Relaxed structures from a DFT study of the etch step *IrF4 + *F → IrF5(g) (the Ir is an adatom, and takes F from the terrace) on Ir(111) with 1.0 F per nm² on its terrace

They can include metastable forms and reference structures, such as a clean host or a free molecule. Learned potentials proposed many of the starting structures, and made any amorphous part.

A slab (5 F and 65 Ir atoms), relaxed in r2SCAN+rVV10 with the first 32 atoms held:
70
Lattice="10.8437 0 0 -5.4218 9.3909 0 0 0 22.5" pbc="T T F"
Ir 0 1.565 6
Ir 2.711 1.565 6
Ir 5.422 1.565 6
Ir 8.133 1.565 6
Ir -1.355 3.913 6
Ir 1.355 3.913 6
Ir 4.066 3.913 6
Ir 6.777 3.913 6
Ir -2.711 6.261 6
Ir 0 6.261 6
Ir 2.711 6.261 6
Ir 5.422 6.261 6
Ir -4.066 8.608 6
Ir -1.355 8.608 6
Ir 1.355 8.608 6
Ir 4.066 8.608 6
Ir 1.355 0.783 8.213
Ir 4.066 0.783 8.213
Ir 6.777 0.783 8.213
Ir 9.488 0.783 8.213
Ir 0 3.13 8.213
Ir 2.711 3.13 8.213
Ir 5.422 3.13 8.213
Ir 8.133 3.13 8.213
Ir -1.356 5.478 8.213
Ir 1.355 5.478 8.213
Ir 4.066 5.478 8.213
Ir 6.777 5.478 8.213
Ir -2.711 7.826 8.213
Ir 0 7.826 8.213
Ir 2.711 7.826 8.213
Ir 5.422 7.826 8.213
Ir -0.004 0.024 10.404
Ir 2.703 0.008 10.379
Ir 5.42 0.002 10.383
Ir 8.132 0.003 10.383
Ir 4.062 2.35 10.379
Ir -1.345 2.354 10.438
Ir 1.333 2.356 10.428
Ir 6.778 2.35 10.381
Ir -2.696 4.684 10.417
Ir -0.004 4.715 10.416
Ir 2.703 4.694 10.404
Ir 5.421 4.693 10.38
Ir -1.352 7.043 10.391
Ir 1.349 7.04 10.417
Ir 4.048 7.034 10.409
Ir 6.774 7.045 10.371
Ir -1.357 8.624 12.548
Ir 0.004 1.532 12.608
Ir 2.734 1.561 12.556
Ir 5.418 1.567 12.565
Ir 8.097 1.551 12.561
Ir -1.396 3.91 12.615
Ir 1.382 3.91 12.565
Ir 4.095 3.897 12.558
Ir 6.761 3.912 12.566
Ir -2.742 6.273 12.551
Ir -0.015 6.276 12.64
Ir 2.76 6.278 12.607
Ir 5.437 6.264 12.559
Ir -4.048 8.589 12.552
Ir 1.352 8.642 12.56
Ir 4.06 8.599 12.554
F -0.007 1.452 14.537
F -0.98 4.002 14.724
F 2.502 5.992 14.749
Ir 0.796 4.941 14.805
F -0.295 6.593 14.826
F 1.793 3.514 15.536

A slab (5 F and 65 Ir atoms), relaxed in r2SCAN+rVV10 with the first 32 atoms held:
70
Lattice="10.8437 0 0 -5.4218 9.3909 0 0 0 22.5" pbc="T T F"
Ir 0 1.565 6
Ir 2.711 1.565 6
Ir 5.422 1.565 6
Ir 8.133 1.565 6
Ir -1.355 3.913 6
Ir 1.355 3.913 6
Ir 4.066 3.913 6
Ir 6.777 3.913 6
Ir -2.711 6.261 6
Ir 0 6.261 6
Ir 2.711 6.261 6
Ir 5.422 6.261 6
Ir -4.066 8.608 6
Ir -1.355 8.608 6
Ir 1.355 8.608 6
Ir 4.066 8.608 6
Ir 1.355 0.783 8.213
Ir 4.066 0.783 8.213
Ir 6.777 0.783 8.213
Ir 9.488 0.783 8.213
Ir 0 3.13 8.213
Ir 2.711 3.13 8.213
Ir 5.422 3.13 8.213
Ir 8.133 3.13 8.213
Ir -1.356 5.478 8.213
Ir 1.355 5.478 8.213
Ir 4.066 5.478 8.213
Ir 6.777 5.478 8.213
Ir -2.711 7.826 8.213
Ir 0 7.826 8.213
Ir 2.711 7.826 8.213
Ir 5.422 7.826 8.213
Ir 0.003 0.02 10.403
Ir 2.707 0.011 10.375
Ir 5.417 0.001 10.378
Ir 8.129 0.003 10.384
Ir -1.345 2.342 10.411
Ir 1.341 2.36 10.432
Ir 4.059 2.364 10.402
Ir 6.776 2.351 10.379
Ir 0.001 4.696 10.409
Ir 2.707 4.714 10.412
Ir 5.404 4.687 10.412
Ir 8.131 4.692 10.383
Ir -1.342 7.033 10.413
Ir 1.354 7.041 10.416
Ir 4.062 7.045 10.381
Ir 6.773 7.045 10.371
Ir 5.448 6.273 12.549
Ir 4.052 8.602 12.539
Ir 2.726 1.532 12.555
Ir -0.008 1.551 12.608
Ir 5.427 1.553 12.563
Ir 8.108 1.566 12.558
Ir -1.391 3.916 12.558
Ir 1.35 3.907 12.583
Ir 4.1 3.89 12.611
Ir 6.787 3.911 12.567
Ir -2.728 6.261 12.563
Ir -0.046 6.283 12.61
Ir 2.727 6.27 12.639
Ir -4.05 8.588 12.552
Ir -1.363 8.616 12.563
Ir 1.353 8.644 12.558
F -0.071 1.421 14.537
F 3.694 3.969 14.757
Ir 1.941 4.947 14.816
F 0.235 6.002 14.756
F 2.981 6.631 14.809
F 1.062 3.527 15.668

A slab (5 F and 65 Ir atoms), relaxed in r2SCAN+rVV10 with the first 32 atoms held:
70
Lattice="10.8437 0 0 -5.4218 9.3909 0 0 0 22.5" pbc="T T F"
Ir 0 1.565 6
Ir 2.711 1.565 6
Ir 5.422 1.565 6
Ir 8.133 1.565 6
Ir -1.355 3.913 6
Ir 1.355 3.913 6
Ir 4.066 3.913 6
Ir 6.777 3.913 6
Ir -2.711 6.261 6
Ir 0 6.261 6
Ir 2.711 6.261 6
Ir 5.422 6.261 6
Ir -4.066 8.608 6
Ir -1.355 8.608 6
Ir 1.355 8.608 6
Ir 4.066 8.608 6
Ir 1.355 0.783 8.213
Ir 4.066 0.783 8.213
Ir 6.777 0.783 8.213
Ir 9.488 0.783 8.213
Ir 0 3.13 8.213
Ir 2.711 3.13 8.213
Ir 5.422 3.13 8.213
Ir 8.133 3.13 8.213
Ir -1.356 5.478 8.213
Ir 1.355 5.478 8.213
Ir 4.066 5.478 8.213
Ir 6.777 5.478 8.213
Ir -2.711 7.826 8.213
Ir 0 7.826 8.213
Ir 2.711 7.826 8.213
Ir 5.422 7.826 8.213
Ir -0.003 0.008 10.371
Ir 2.705 0.006 10.379
Ir 8.131 0.003 10.378
Ir 4.065 2.35 10.38
Ir -1.361 2.371 10.406
Ir 1.348 2.368 10.393
Ir 6.776 2.352 10.381
Ir -2.702 4.706 10.444
Ir -0.005 4.723 10.422
Ir 2.706 4.698 10.401
Ir 5.422 4.695 10.384
Ir -4.055 7.036 10.406
Ir -1.367 7.036 10.427
Ir 1.349 7.043 10.413
Ir 4.048 7.035 10.41
Ir -0.004 9.39 10.382
Ir -1.354 8.651 12.548
Ir 0.002 1.534 12.553
Ir 2.708 1.567 12.557
Ir 5.419 1.565 12.565
Ir 8.121 1.55 12.562
Ir -1.373 3.869 12.611
Ir 1.378 3.884 12.569
Ir 4.09 3.895 12.558
Ir 6.748 3.89 12.562
Ir -2.744 6.274 12.61
Ir 0.005 6.275 12.643
Ir 2.759 6.279 12.609
Ir 5.412 6.263 12.553
Ir -4.074 8.631 12.554
Ir 1.361 8.648 12.554
Ir 4.076 8.62 12.561
F -2.79 6.248 14.543
F -0.972 3.932 14.728
F -0.095 6.663 14.745
Ir 0.798 4.883 14.812
F 2.509 5.925 14.757
F 1.598 3.341 15.559

A molecule (5 F and 1 Ir atoms, net moment 2 μB), relaxed in r2SCAN+rVV10:
6
pbc="F F F"
Ir -0.009 0.046 -0.148
F 1.833 -0.093 0.047
F 0.299 1.79 -0.686
F -0.024 -0.209 1.677
F -0.349 -1.784 -0.146
F -1.75 0.251 -0.744

A molecule (5 F and 1 Ir atoms, net moment 2 μB), relaxed in r2SCAN+rVV10:
6
pbc="F F F"
Ir -0.001 0.119 -0.073
F 0.115 -0.563 1.65
F 1.843 0.249 -0.042
F 0.007 1.737 -0.956
F -1.842 0.17 -0.217
F -0.122 -1.712 -0.363

A slab (5 F and 65 Ir atoms), relaxed in r2SCAN+rVV10 with the first 32 atoms held:
70
Lattice="10.8437 0 0 -5.4218 9.3909 0 0 0 22.5" pbc="T T F"
Ir 0 1.565 6
Ir 2.711 1.565 6
Ir 5.422 1.565 6
Ir 8.133 1.565 6
Ir -1.355 3.913 6
Ir 1.355 3.913 6
Ir 4.066 3.913 6
Ir 6.777 3.913 6
Ir -2.711 6.261 6
Ir 0 6.261 6
Ir 2.711 6.261 6
Ir 5.422 6.261 6
Ir -4.066 8.608 6
Ir -1.355 8.608 6
Ir 1.355 8.608 6
Ir 4.066 8.608 6
Ir 1.355 0.783 8.213
Ir 4.066 0.783 8.213
Ir 6.777 0.783 8.213
Ir 9.488 0.783 8.213
Ir 0 3.13 8.213
Ir 2.711 3.13 8.213
Ir 5.422 3.13 8.213
Ir 8.133 3.13 8.213
Ir -1.356 5.478 8.213
Ir 1.355 5.478 8.213
Ir 4.066 5.478 8.213
Ir 6.777 5.478 8.213
Ir -2.711 7.826 8.213
Ir 0 7.826 8.213
Ir 2.711 7.826 8.213
Ir 5.422 7.826 8.213
Ir 0.001 -0.001 10.372
Ir 2.711 0.004 10.372
Ir 5.414 0.004 10.381
Ir 8.126 0.004 10.38
Ir 1.355 2.354 10.382
Ir 4.059 2.371 10.414
Ir 6.77 2.352 10.383
Ir 9.481 2.351 10.381
Ir -0.002 4.697 10.417
Ir 5.398 4.69 10.415
Ir 8.125 4.7 10.381
Ir -1.341 7.034 10.415
Ir 1.353 7.045 10.418
Ir 4.06 7.041 10.382
Ir 6.772 7.041 10.372
Ir 2.681 4.712 10.469
Ir -0.013 1.549 12.543
Ir 2.712 1.529 12.55
Ir 4.074 8.627 12.543
Ir 5.428 1.557 12.564
Ir 8.131 1.565 12.564
Ir -1.396 3.895 12.553
Ir 1.321 3.86 12.629
Ir 4.1 3.894 12.622
Ir 6.787 3.911 12.565
Ir -2.723 6.265 12.562
Ir -0.034 6.28 12.617
Ir 2.74 6.318 12.631
Ir 5.453 6.277 12.55
Ir -4.066 8.608 12.557
Ir -1.365 8.616 12.562
Ir 1.351 8.653 12.554
F 3.764 4.086 14.737
F 0.286 6.095 14.742
F 1.039 3.379 14.825
Ir 2.025 5.09 14.798
F 3.015 6.798 14.828
F 2.028 5.087 16.698

A slab (5 F and 65 Ir atoms), relaxed in r2SCAN+rVV10 with the first 32 atoms held:
70
Lattice="10.8437 0 0 -5.4218 9.3909 0 0 0 22.5" pbc="T T F"
Ir 0 1.565 6
Ir 2.711 1.565 6
Ir 5.422 1.565 6
Ir 8.133 1.565 6
Ir -1.355 3.913 6
Ir 1.355 3.913 6
Ir 4.066 3.913 6
Ir 6.777 3.913 6
Ir -2.711 6.261 6
Ir 0 6.261 6
Ir 2.711 6.261 6
Ir 5.422 6.261 6
Ir -4.066 8.608 6
Ir -1.355 8.608 6
Ir 1.355 8.608 6
Ir 4.066 8.608 6
Ir 1.355 0.783 8.213
Ir 4.066 0.783 8.213
Ir 6.777 0.783 8.213
Ir 9.488 0.783 8.213
Ir 0 3.13 8.213
Ir 2.711 3.13 8.213
Ir 5.422 3.13 8.213
Ir 8.133 3.13 8.213
Ir -1.356 5.478 8.213
Ir 1.355 5.478 8.213
Ir 4.066 5.478 8.213
Ir 6.777 5.478 8.213
Ir -2.711 7.826 8.213
Ir 0 7.826 8.213
Ir 2.711 7.826 8.213
Ir 5.422 7.826 8.213
Ir 2.708 0.021 10.416
Ir 1.352 2.349 10.419
Ir 4.064 2.349 10.416
Ir 6.775 2.344 10.38
Ir 9.485 2.345 10.38
Ir -2.714 4.702 10.371
Ir 0.001 4.696 10.383
Ir 5.416 4.697 10.38
Ir -1.355 7.046 10.372
Ir 1.37 7.029 10.415
Ir 4.047 7.03 10.415
Ir 6.77 7.047 10.373
Ir -0.002 9.388 10.381
Ir 2.708 9.387 10.383
Ir 5.417 9.387 10.381
Ir 2.709 4.664 10.47
Ir -1.377 3.91 12.543
Ir 6.797 3.909 12.543
Ir -0.032 6.279 12.549
Ir 5.45 6.278 12.549
Ir -0.037 1.539 12.555
Ir 2.711 1.524 12.616
Ir 5.457 1.54 12.557
Ir 8.131 1.563 12.564
Ir 1.292 3.909 12.631
Ir 4.127 3.91 12.625
Ir -2.711 6.26 12.557
Ir 2.709 6.298 12.623
Ir -4.07 8.593 12.562
Ir -1.353 8.595 12.562
Ir 1.35 8.617 12.565
Ir 4.07 8.618 12.566
F 2.716 1.895 14.739
F 2.721 5.912 14.74
F 0.746 3.915 14.817
Ir 2.722 3.903 14.798
F 4.695 3.9 14.831
F 2.731 3.893 16.697

A slab (5 F and 65 Ir atoms), relaxed in r2SCAN+rVV10 with the first 32 atoms held:
70
Lattice="10.8437 0 0 -5.4218 9.3909 0 0 0 22.5" pbc="T T F"
Ir 0 1.565 6
Ir 2.711 1.565 6
Ir 5.422 1.565 6
Ir 8.133 1.565 6
Ir -1.355 3.913 6
Ir 1.355 3.913 6
Ir 4.066 3.913 6
Ir 6.777 3.913 6
Ir -2.711 6.261 6
Ir 0 6.261 6
Ir 2.711 6.261 6
Ir 5.422 6.261 6
Ir -4.066 8.608 6
Ir -1.355 8.608 6
Ir 1.355 8.608 6
Ir 4.066 8.608 6
Ir 1.355 0.783 8.213
Ir 4.066 0.783 8.213
Ir 6.777 0.783 8.213
Ir 9.488 0.783 8.213
Ir 0 3.13 8.213
Ir 2.711 3.13 8.213
Ir 5.422 3.13 8.213
Ir 8.133 3.13 8.213
Ir -1.356 5.478 8.213
Ir 1.355 5.478 8.213
Ir 4.066 5.478 8.213
Ir 6.777 5.478 8.213
Ir -2.711 7.826 8.213
Ir 0 7.826 8.213
Ir 2.711 7.826 8.213
Ir 5.422 7.826 8.213
Ir 2.707 0.018 10.376
Ir 6.775 2.345 10.393
Ir 9.484 2.345 10.395
Ir 1.352 2.378 10.437
Ir 4.063 2.379 10.434
Ir -0.006 4.691 10.395
Ir 2.708 4.693 10.385
Ir 5.423 4.691 10.393
Ir 8.13 4.695 10.384
Ir 1.355 7.04 10.376
Ir 4.06 7.04 10.377
Ir -1.354 7.051 10.378
Ir 6.767 7.051 10.378
Ir 0.014 9.386 10.419
Ir 2.709 9.383 10.444
Ir 5.402 9.387 10.42
Ir -0.053 6.266 12.53
Ir 2.711 6.265 12.476
Ir 5.472 6.265 12.531
Ir -0.002 1.564 12.582
Ir 2.71 1.556 12.575
Ir 5.421 1.563 12.581
Ir 8.131 1.578 12.578
Ir -1.376 3.909 12.566
Ir 1.335 3.916 12.626
Ir 4.088 3.915 12.625
Ir 6.795 3.908 12.566
Ir -2.711 6.267 12.563
Ir -4.049 8.611 12.563
Ir -1.374 8.613 12.562
Ir 1.331 8.594 12.625
Ir 4.091 8.595 12.627
F 1.431 4.702 14.736
F 3.991 4.705 14.743
Ir 2.712 6.262 14.83
F 1.437 7.82 14.754
F 3.983 7.822 14.756
F 2.695 6.225 16.764
